Relaxed crystal structures

Na2AuP (Cmcm), relaxed in r2SCAN+rVV10:
{"group": "Cmcm", "cell": {"a": 8.581, "b": 6.852, "c": 5.691}, "sites": [["Na", "8g", 0.1782, 0.6478, 0.25], ["Au", "4a", 0, 0, 0], ["P", "4c", 0, 0.2826, 0.25]]}

CsAuP2 (C2/m), relaxed in r2SCAN+rVV10:
{"group": "C2/m", "cell": {"a": 11.011, "b": 7.7, "c": 6.008, "beta": 115.99}, "sites": [["Cs", "4i", 0.6909, 0, 0.4587], ["Au", "4e", 0.25, 0.25, 0], ["P", "8j", 0.9735, 0.1463, 0.1625]]}

Cs3Au3P2 (Cmce), relaxed in r2SCAN+rVV10:
{"group": "Cmce", "cell": {"a": 6.988, "b": 19.299, "c": 7.707}, "sites": [["Cs", "8f", 0, 0.199, 0.6146], ["Cs", "4b", 0.5, 0, 0], ["Au", "4a", 0, 0, 0], ["Au", "8e", 0.25, 0.1296, 0.25], ["P", "8f", 0, 0.1224, 0.0395]]}

Cs3Au3P2 (Cmcm), relaxed in r2SCAN+rVV10:
{"group": "Cmcm", "cell": {"a": 19.499, "b": 7.629, "c": 6.909}, "sites": [["Cs", "8g", 0.201, 0.6396, 0.25], ["Cs", "4c", 0, 0.7177, 0.25], ["Au", "8e", 0.1277, 0, 0], ["Au", "4c", 0, 0.2262, 0.25], ["P", "8g", 0.1222, 0.2166, 0.25]]}
